Relaxed structures from a DFT study of these cases:
- the reaction Zr* + F* + H2(g) → ZrH* + HF(g) at a top Zr atom (originally bonded to 6 F) on β-ZrF4(100)
- the reaction ZrH* + 3 F* → Zr vacancy + ZrHF3(g) at a top Zr atom (originally bonded to 6 F) on β-ZrF4(100)
- the reaction Zr* + 4 F* → Zr vacancy + ZrF4(g) at a top Zr atom (originally bonded to 6 F) on β-ZrF4(100)
- the reaction Zr* + 4 F* + H2(g) → Zr vacancy + ZrHF3(g) + HF(g) at a top Zr atom (originally bonded to 6 F) on β-ZrF4(100)
- the etch reaction ZrF4(s) + H2(g) → ZrHF3(g) + HF(g) of bulk ZrF4 (C2/c)
- the reaction Zr* + F* + SiH4(g) → ZrH* + SiH3F(g) at a top Zr atom (originally bonded to 6 F) on β-ZrF4(100)
- the reaction Zr* + 4 F* + SiH4(g) → Zr vacancy + ZrHF3(g) + SiH3F(g) at a top Zr atom (originally bonded to 6 F) on β-ZrF4(100)
- a top Zr atom (originally bonded to 6 F) carrying 1 H (the surface has 1 F fewer) on β-ZrF4(100)

They can include metastable forms and reference structures, such as a clean host or a free molecule. Learned potentials proposed many of the starting structures, and made any amorphous part.

A slab (127 F, 1 H and 32 Zr atoms), relaxed in r2SCAN+rVV10 with the first 54 atoms held:
160
Lattice="12.5928 0 0 3.1541 12.1914 0 0 0 32.5" pbc="T T F"
F 8.293 0.229 6.013
F 3.203 1.425 6
F 3.574 6.325 6.014
F 11.076 7.521 6
F 10.513 4.226 6.604
F 6.764 6.041 6.618
F 5.794 10.322 6.604
F 14.638 12.137 6.618
F 1.495 4.386 6.896
F 9.369 10.482 6.896
F 5.878 0.895 7.079
F 13.751 6.991 7.079
F 4.005 3.724 7.285
F 11.879 9.819 7.285
Zr 4.113 1.719 7.613
Zr 2.83 5.574 7.57
Zr 11.987 7.815 7.613
Zr 10.704 11.67 7.57
F 10.845 2.102 8.087
F 6.126 8.197 8.088
F 8.74 5.354 8.188
F 4.021 11.45 8.188
F 11.486 5.972 8.32
F 6.767 12.068 8.32
F 4.787 5.819 8.4
F 12.66 11.915 8.4
Zr 11.532 0.152 8.48
Zr 10.416 4.125 8.471
Zr 6.812 6.248 8.48
Zr 5.697 10.221 8.471
F 7.436 0.999 9.049
F 2.662 2.151 9
F 2.717 7.094 9.049
F 10.536 8.247 9.001
F 0.376 1.393 9.327
F 5.309 2.244 9.284
F 8.855 3.015 9.265
F 12.305 3.808 9.312
F 6.688 4.335 9.289
F 8.249 7.488 9.327
F 13.182 8.34 9.285
F 4.135 9.111 9.265
F 7.586 9.904 9.312
F 14.561 10.431 9.289
F 2.225 4.56 9.396
F 10.1 10.656 9.396
F 10.72 0.757 10.428
Zr 7.088 2.545 10.386
Zr 1.327 2.974 10.4
F 10.132 5.055 10.414
F 6.001 6.853 10.428
Zr 2.369 8.641 10.386
Zr 9.201 9.069 10.4
F 5.413 11.15 10.414
F 14.082 7.041 11.421
F 9.703 7.288 11.444
F 6.19 0.966 11.453
F 1.837 1.197 11.456
F 8.637 1.639 11.492
F 3.115 3.351 11.463
F 8.03 4.051 11.46
F 13.396 4.633 11.545
F 3.921 7.739 11.489
F 10.954 9.44 11.511
F 3.315 10.15 11.456
F 8.668 10.748 11.532
F 12.284 2.457 11.574
F 5.627 3.468 11.565
F 7.559 8.559 11.562
F 13.501 9.575 11.562
Zr 9.38 5.389 12.342
Zr 4.662 11.486 12.345
F 12.209 0.093 12.354
Zr 10.607 1.461 12.368
F 10.291 3.482 12.39
F 7.496 6.194 12.356
Zr 5.887 7.562 12.365
F 5.575 9.588 12.394
F 5.098 5.685 12.758
F 11.385 5.684 12.757
F 6.667 11.787 12.794
F 12.96 11.781 12.75
F 2.695 5.204 13.119
Zr 13.397 5.999 13.142
F 12.466 7.884 13.107
F 10.558 11.262 13.142
F 4.6 1.791 13.233
Zr 4.297 3.818 13.164
Zr 12.173 9.914 13.187
Zr 8.684 12.077 13.163
F 6.928 1.264 13.948
F 2.573 2.875 13.912
F 2.174 7.379 13.942
F 1.48 0.635 13.981
F 9.312 1.783 13.989
F 8.621 4.336 14.021
F 9.386 6.763 13.955
F 4.574 7.886 13.974
F 8.373 10.095 13.995
F 3.875 10.418 14.008
F 11.817 1.828 14.103
F 6.229 3.66 14.072
F 13.045 4.088 14.056
F 7.073 7.942 14.078
F 10.579 8.932 14.114
F 14.067 9.744 14.089
F 4.964 0.108 15.12
Zr 0.992 2.339 15.113
Zr 7.816 2.717 15.119
F 4.14 4.553 15.107
F 12.725 6.337 15.073
Zr 8.836 8.396 15.137
Zr 3.093 8.81 15.119
F 12.038 10.755 15.127
F 2.783 1.54 16.023
F 9.582 3.183 16.106
F 4.832 9.276 16.126
F 8.236 0.936 16.242
F 6.054 2.192 16.191
F 8.062 6.751 16.199
F 3.502 7.006 16.166
F 13.958 8.297 16.24
F 1.887 3.873 16.265
F 10.437 7.558 16.269
F 9.711 10.005 16.259
F 0.494 0.765 16.417
F 12.139 3.052 16.422
F 7.372 4.211 16.526
F 7.414 9.136 16.457
F 15.204 10.381 16.452
Zr 4.498 1.112 17.047
Zr 12.358 7.212 17.031
Zr 3.347 5.128 17.064
F 11.444 5.361 17.078
Zr 11.171 11.213 17.065
F 6.676 11.473 17.114
F 5.396 5.712 17.186
F 11.96 9.278 17.3
F 4.126 3.217 17.389
F 14.072 6.037 17.404
F 13.225 11.696 17.382
F 9.349 12.163 17.476
Zr 10.696 3.559 17.923
Zr 7.307 5.733 17.908
Zr 5.982 9.605 17.95
Zr 15.175 11.868 17.86
F 9.242 5.211 18.214
F 4.448 11.105 18.212
F 11.514 1.569 18.336
F 7.002 7.647 18.449
F 9.161 2.666 18.636
F 4.55 8.516 18.599
F 4.203 1.115 18.9
F 3.456 5.257 18.928
F 12.165 7.199 18.896
F 11.221 11.175 18.939
F 11.681 4.047 19.452
F 6.788 4.889 19.5
F 6.878 10.155 19.508
H 15.021 11.437 19.631

A slab (127 F, 1 H and 32 Zr atoms), relaxed in r2SCAN+rVV10 with the first 54 atoms held:
160
Lattice="12.5928 0 0 3.1541 12.1914 0 0 0 32.5" pbc="T T F"
F 8.293 0.229 6.013
F 3.203 1.425 6
F 3.574 6.325 6.014
F 11.076 7.521 6
F 10.513 4.226 6.604
F 6.764 6.041 6.618
F 5.794 10.322 6.604
F 14.638 12.137 6.618
F 1.495 4.386 6.896
F 9.369 10.482 6.896
F 5.878 0.895 7.079
F 13.751 6.991 7.079
F 4.005 3.724 7.285
F 11.879 9.819 7.285
Zr 4.113 1.719 7.613
Zr 2.83 5.574 7.57
Zr 11.987 7.815 7.613
Zr 10.704 11.67 7.57
F 10.845 2.102 8.087
F 6.126 8.197 8.088
F 8.74 5.354 8.188
F 4.021 11.45 8.188
F 11.486 5.972 8.32
F 6.767 12.068 8.32
F 4.787 5.819 8.4
F 12.66 11.915 8.4
Zr 11.532 0.152 8.48
Zr 10.416 4.125 8.471
Zr 6.812 6.248 8.48
Zr 5.697 10.221 8.471
F 7.436 0.999 9.049
F 2.662 2.151 9
F 2.717 7.094 9.049
F 10.536 8.247 9.001
F 0.376 1.393 9.327
F 5.309 2.244 9.284
F 8.855 3.015 9.265
F 12.305 3.808 9.312
F 6.688 4.335 9.289
F 8.249 7.488 9.327
F 13.182 8.34 9.285
F 4.135 9.111 9.265
F 7.586 9.904 9.312
F 14.561 10.431 9.289
F 2.225 4.56 9.396
F 10.1 10.656 9.396
F 10.72 0.757 10.428
Zr 7.088 2.545 10.386
Zr 1.327 2.974 10.4
F 10.132 5.055 10.414
F 6.001 6.853 10.428
Zr 2.369 8.641 10.386
Zr 9.201 9.069 10.4
F 5.413 11.15 10.414
F 6.214 0.949 11.434
F 14.085 7.049 11.442
F 9.706 7.287 11.447
F 1.83 1.195 11.46
F 8.643 1.646 11.492
F 3.087 3.34 11.501
F 8.031 4.055 11.46
F 13.388 4.645 11.534
F 3.921 7.741 11.491
F 10.962 9.436 11.497
F 3.311 10.153 11.455
F 8.667 10.739 11.538
F 12.281 2.461 11.568
F 5.625 3.475 11.557
F 7.566 8.552 11.565
F 13.494 9.576 11.551
Zr 9.381 5.391 12.343
Zr 4.663 11.485 12.344
F 12.215 0.098 12.361
Zr 10.609 1.466 12.369
F 10.293 3.489 12.394
F 7.491 6.191 12.367
Zr 5.889 7.558 12.365
F 5.575 9.58 12.379
F 5.084 5.684 12.743
F 11.384 5.685 12.778
F 6.665 11.78 12.78
F 12.966 11.784 12.753
F 4.61 1.787 13.137
F 2.683 5.168 13.135
F 12.475 7.883 13.145
F 10.563 11.273 13.126
Zr 4.298 3.815 13.18
Zr 13.398 5.983 13.156
Zr 12.175 9.914 13.172
Zr 8.683 12.086 13.151
F 1.491 0.633 14
F 6.911 1.263 13.959
F 9.301 1.796 13.984
F 13.077 4.053 14.033
F 8.613 4.343 14.022
F 9.381 6.76 13.963
F 2.189 7.355 13.964
F 4.585 7.879 13.98
F 8.366 10.142 14.034
F 3.9 10.413 13.999
F 11.804 1.836 14.097
F 2.687 2.825 14.08
F 6.218 3.656 14.072
F 7.087 7.956 14.08
F 10.547 8.944 14.062
F 14.086 9.737 14.062
F 4.865 0.196 15.086
Zr 7.817 2.728 15.12
F 4.166 4.632 15.107
F 12.753 6.308 15.099
Zr 8.848 8.41 15.135
Zr 3.103 8.815 15.112
F 12.039 10.731 15.105
Zr 0.969 2.299 15.154
F 9.574 3.205 16.124
F 4.849 9.278 16.126
F 8.226 0.96 16.21
F 6.051 2.204 16.193
F 8.113 6.764 16.238
F 3.507 7.039 16.202
F 10.483 7.584 16.234
F 13.964 8.334 16.24
H 0.269 0.783 16.253
F 2.58 1.454 16.268
F 1.867 3.902 16.267
F 9.74 10.007 16.258
F 15.252 10.441 16.388
F 12.141 3.049 16.453
F 7.355 4.228 16.522
F 7.431 9.127 16.464
Zr 4.489 1.123 17.039
Zr 3.331 5.136 17.048
Zr 12.372 7.234 17.042
Zr 11.208 11.243 17.043
F 11.446 5.381 17.112
F 6.764 11.444 17.113
F 5.387 5.706 17.209
F 13.269 11.819 17.192
F 4.104 3.206 17.326
F 11.984 9.315 17.328
F 14.078 6.073 17.431
F 9.366 12.169 17.431
Zr 15.194 11.879 17.836
Zr 10.713 3.556 17.942
Zr 7.298 5.743 17.907
Zr 5.992 9.637 17.944
F 4.516 11.272 18.127
F 9.22 5.156 18.227
F 11.665 1.584 18.392
F 6.918 7.657 18.434
F 9.234 2.567 18.638
F 4.483 8.689 18.632
F 4.279 1.121 18.902
F 3.449 5.2 18.917
F 12.152 7.232 18.903
F 11.342 11.309 18.91
F 11.651 4.08 19.488
F 6.807 4.95 19.533
F 6.889 10.163 19.511
F 14.769 11.089 19.485

A slab (127 F, 1 H and 32 Zr atoms), relaxed in r2SCAN+rVV10 with the first 54 atoms held:
160
Lattice="12.5928 0 0 3.1541 12.1914 0 0 0 32.5" pbc="T T F"
F 8.293 0.229 6.013
F 3.203 1.425 6
F 3.574 6.325 6.014
F 11.076 7.521 6
F 10.513 4.226 6.604
F 6.764 6.041 6.618
F 5.794 10.322 6.604
F 14.638 12.137 6.618
F 1.495 4.386 6.896
F 9.369 10.482 6.896
F 5.878 0.895 7.079
F 13.751 6.991 7.079
F 4.005 3.724 7.285
F 11.879 9.819 7.285
Zr 4.113 1.719 7.613
Zr 2.83 5.574 7.57
Zr 11.987 7.815 7.613
Zr 10.704 11.67 7.57
F 10.845 2.102 8.087
F 6.126 8.197 8.088
F 8.74 5.354 8.188
F 4.021 11.45 8.188
F 11.486 5.972 8.32
F 6.767 12.068 8.32
F 4.787 5.819 8.4
F 12.66 11.915 8.4
Zr 11.532 0.152 8.48
Zr 10.416 4.125 8.471
Zr 6.812 6.248 8.48
Zr 5.697 10.221 8.471
F 7.436 0.999 9.049
F 2.662 2.151 9
F 2.717 7.094 9.049
F 10.536 8.247 9.001
F 0.376 1.393 9.327
F 5.309 2.244 9.284
F 8.855 3.015 9.265
F 12.305 3.808 9.312
F 6.688 4.335 9.289
F 8.249 7.488 9.327
F 13.182 8.34 9.285
F 4.135 9.111 9.265
F 7.586 9.904 9.312
F 14.561 10.431 9.289
F 2.225 4.56 9.396
F 10.1 10.656 9.396
F 10.72 0.757 10.428
Zr 7.088 2.545 10.386
Zr 1.327 2.974 10.4
F 10.132 5.055 10.414
F 6.001 6.853 10.428
Zr 2.369 8.641 10.386
Zr 9.201 9.069 10.4
F 5.413 11.15 10.414
F 6.208 0.958 11.449
F 1.833 1.194 11.448
F 14.078 7.047 11.433
F 9.702 7.287 11.448
F 8.641 1.644 11.492
F 3.095 3.344 11.493
F 8.029 4.055 11.461
F 13.39 4.643 11.536
F 3.921 7.739 11.486
F 10.962 9.434 11.5
F 3.312 10.151 11.456
F 8.671 10.741 11.538
F 12.282 2.461 11.569
F 5.624 3.475 11.556
F 7.561 8.558 11.565
F 13.499 9.57 11.562
Zr 9.379 5.391 12.346
Zr 4.662 11.486 12.342
F 12.213 0.098 12.358
Zr 10.607 1.463 12.367
F 10.29 3.486 12.391
F 7.492 6.194 12.365
Zr 5.888 7.561 12.366
F 5.572 9.586 12.393
F 5.092 5.684 12.746
F 12.962 11.782 12.749
F 11.384 5.683 12.773
F 6.669 11.785 12.773
F 2.688 5.179 13.132
Zr 13.399 5.989 13.148
F 10.561 11.268 13.128
F 4.612 1.79 13.174
Zr 4.305 3.819 13.173
F 12.473 7.882 13.151
Zr 12.172 9.913 13.181
Zr 8.682 12.081 13.161
F 2.183 7.364 13.944
F 1.506 0.654 13.966
F 6.916 1.246 13.982
F 9.304 1.788 13.986
F 2.654 2.848 14.027
F 13.072 4.041 14.025
F 8.619 4.334 14.025
F 9.374 6.76 13.964
F 4.572 7.878 13.968
F 8.363 10.131 14.027
F 3.881 10.431 14.01
F 11.808 1.842 14.091
F 6.229 3.645 14.071
F 7.077 7.954 14.087
F 10.547 8.941 14.073
F 14.083 9.752 14.078
F 4.872 0.168 15.102
Zr 0.982 2.32 15.124
Zr 7.824 2.719 15.129
F 4.169 4.61 15.104
F 12.744 6.277 15.088
Zr 8.839 8.41 15.144
Zr 3.093 8.813 15.111
F 12.039 10.734 15.114
F 9.587 3.192 16.124
F 4.87 9.281 16.074
F 8.253 0.944 16.238
F 2.638 1.5 16.199
F 6.063 2.194 16.206
F 1.876 3.908 16.243
F 8.097 6.769 16.241
F 3.501 7.035 16.189
F 10.471 7.563 16.235
F 13.924 8.291 16.194
F 0.301 0.664 16.268
F 9.746 9.999 16.258
F 12.162 3.031 16.46
F 7.364 4.226 16.518
F 7.435 9.151 16.478
F 15.242 10.313 16.512
Zr 4.495 1.121 17.046
Zr 3.341 5.138 17.049
Zr 12.36 7.206 17.036
F 11.44 5.35 17.112
Zr 11.21 11.223 17.062
F 6.681 11.479 17.143
F 5.393 5.708 17.191
F 4.113 3.212 17.341
F 11.972 9.286 17.332
F 13.278 11.718 17.291
F 14.079 6.056 17.428
F 9.356 12.151 17.431
Zr 10.717 3.523 17.948
Zr 7.298 5.738 17.915
Zr 5.932 9.634 17.924
Zr 15.23 11.828 17.898
H 4.489 11.136 18.069
F 9.216 5.133 18.235
F 11.663 1.549 18.413
F 6.911 7.643 18.449
F 9.23 2.538 18.631
F 4.427 8.635 18.556
F 4.288 1.131 18.91
F 3.46 5.217 18.916
F 12.15 7.202 18.899
F 11.285 11.261 18.934
F 11.644 4.047 19.499
F 6.78 4.905 19.513
F 6.727 10.191 19.535
F 15.008 11.128 19.619

A slab (127 F, 1 H and 32 Zr atoms), relaxed in r2SCAN+rVV10 with the first 54 atoms held:
160
Lattice="12.5928 0 0 3.1541 12.1914 0 0 0 32.5" pbc="T T F"
F 8.293 0.229 6.013
F 3.203 1.425 6
F 3.574 6.325 6.014
F 11.076 7.521 6
F 10.513 4.226 6.604
F 6.764 6.041 6.618
F 5.794 10.322 6.604
F 14.638 12.137 6.618
F 1.495 4.386 6.896
F 9.369 10.482 6.896
F 5.878 0.895 7.079
F 13.751 6.991 7.079
F 4.005 3.724 7.285
F 11.879 9.819 7.285
Zr 4.113 1.719 7.613
Zr 2.83 5.574 7.57
Zr 11.987 7.815 7.613
Zr 10.704 11.67 7.57
F 10.845 2.102 8.087
F 6.126 8.197 8.088
F 8.74 5.354 8.188
F 4.021 11.45 8.188
F 11.486 5.972 8.32
F 6.767 12.068 8.32
F 4.787 5.819 8.4
F 12.66 11.915 8.4
Zr 11.532 0.152 8.48
Zr 10.416 4.125 8.471
Zr 6.812 6.248 8.48
Zr 5.697 10.221 8.471
F 7.436 0.999 9.049
F 2.662 2.151 9
F 2.717 7.094 9.049
F 10.536 8.247 9.001
F 0.376 1.393 9.327
F 5.309 2.244 9.284
F 8.855 3.015 9.265
F 12.305 3.808 9.312
F 6.688 4.335 9.289
F 8.249 7.488 9.327
F 13.182 8.34 9.285
F 4.135 9.111 9.265
F 7.586 9.904 9.312
F 14.561 10.431 9.289
F 2.225 4.56 9.396
F 10.1 10.656 9.396
F 10.72 0.757 10.428
Zr 7.088 2.545 10.386
Zr 1.327 2.974 10.4
F 10.132 5.055 10.414
F 6.001 6.853 10.428
Zr 2.369 8.641 10.386
Zr 9.201 9.069 10.4
F 5.413 11.15 10.414
F 6.204 0.947 11.429
F 1.83 1.195 11.437
F 8.637 1.644 11.504
F 12.274 2.46 11.545
F 3.092 3.343 11.495
F 5.619 3.478 11.543
F 8.027 4.051 11.477
F 14.074 7.058 11.452
F 9.714 7.285 11.455
F 3.92 7.738 11.483
F 10.971 9.446 11.48
F 3.307 10.154 11.459
F 8.671 10.731 11.544
F 13.4 4.642 11.555
F 7.575 8.545 11.579
F 13.494 9.575 11.552
Zr 9.388 5.391 12.35
Zr 4.661 11.486 12.333
F 12.207 0.099 12.376
Zr 10.608 1.467 12.365
F 10.288 3.489 12.375
F 7.498 6.187 12.376
Zr 5.889 7.561 12.373
F 5.58 9.581 12.367
F 5.097 5.685 12.74
F 11.394 5.681 12.797
F 6.667 11.779 12.756
F 12.95 11.793 12.766
F 4.607 1.789 13.143
F 2.704 5.193 13.129
F 10.553 11.271 13.148
Zr 4.301 3.821 13.161
Zr 13.414 5.999 13.174
F 12.471 7.887 13.183
Zr 12.174 9.909 13.17
Zr 8.671 12.076 13.151
F 1.526 0.678 13.931
F 6.912 1.274 13.915
F 9.325 1.813 14.017
F 11.819 1.931 14.034
F 6.23 3.656 14.037
F 9.373 6.729 13.985
F 2.176 7.373 13.99
F 4.575 7.893 13.962
F 10.478 8.932 13.976
F 14.117 9.767 14.047
F 3.941 10.448 14.014
F 2.684 2.851 14.056
F 13.111 4.069 14.055
F 8.662 4.309 14.065
F 7.09 7.928 14.115
F 8.329 10.143 14.056
F 4.868 0.196 15.084
Zr 0.993 2.296 15.122
Zr 7.78 2.702 15.092
F 4.185 4.628 15.1
F 12.763 6.293 15.134
Zr 8.858 8.409 15.141
Zr 3.117 8.867 15.142
F 12.024 10.607 15.109
F 12.691 0.705 16.083
F 4.919 9.226 16.101
F 8.197 0.902 16.153
F 2.59 1.446 16.218
F 6.053 2.191 16.194
F 3.468 7.042 16.191
F 10.574 7.593 16.162
F 13.934 8.375 16.239
F 9.441 3.088 16.346
F 1.877 3.896 16.255
F 8.244 6.735 16.324
F 9.768 9.972 16.256
F 7.298 4.278 16.414
F 12.165 3.105 16.458
F 7.455 9.092 16.513
F 2.751 10.374 16.479
Zr 3.333 5.138 17.029
Zr 12.407 7.277 17.047
Zr 4.478 1.095 17.056
F 11.417 5.393 17.144
Zr 11.246 11.225 17.064
F 13.264 11.677 17.128
F 5.386 5.775 17.173
F 6.712 11.45 17.155
F 4.107 3.204 17.308
F 14.072 6.061 17.437
F 9.355 12.14 17.402
F 11.956 9.292 17.458
Zr 10.789 3.601 17.866
Zr 7.26 5.706 17.886
Zr 15.223 11.976 17.945
Zr 5.974 9.578 17.97
F 10.769 1.619 18.203
F 9.128 4.813 18.305
F 4.459 11.002 18.258
H 0.543 1.216 18.481
F 7.049 7.577 18.508
F 4.603 8.395 18.585
F 4.361 1.147 18.922
F 3.479 5.206 18.895
F 12.144 7.153 18.906
F 11.334 11.436 18.926
F 6.725 4.765 19.423
F 6.928 10.079 19.515
F 11.469 3.907 19.583
F 14.619 11.325 19.601

A molecule (3 F, 1 H and 1 Zr atoms), relaxed in r2SCAN+rVV10:
5
pbc="F F F"
Zr 0.032 0.008 -0.01
H -1.686 -0.422 0.534
F 0.945 -1.62 -0.32
F -0.121 1.033 -1.593
F 0.83 1.001 1.389
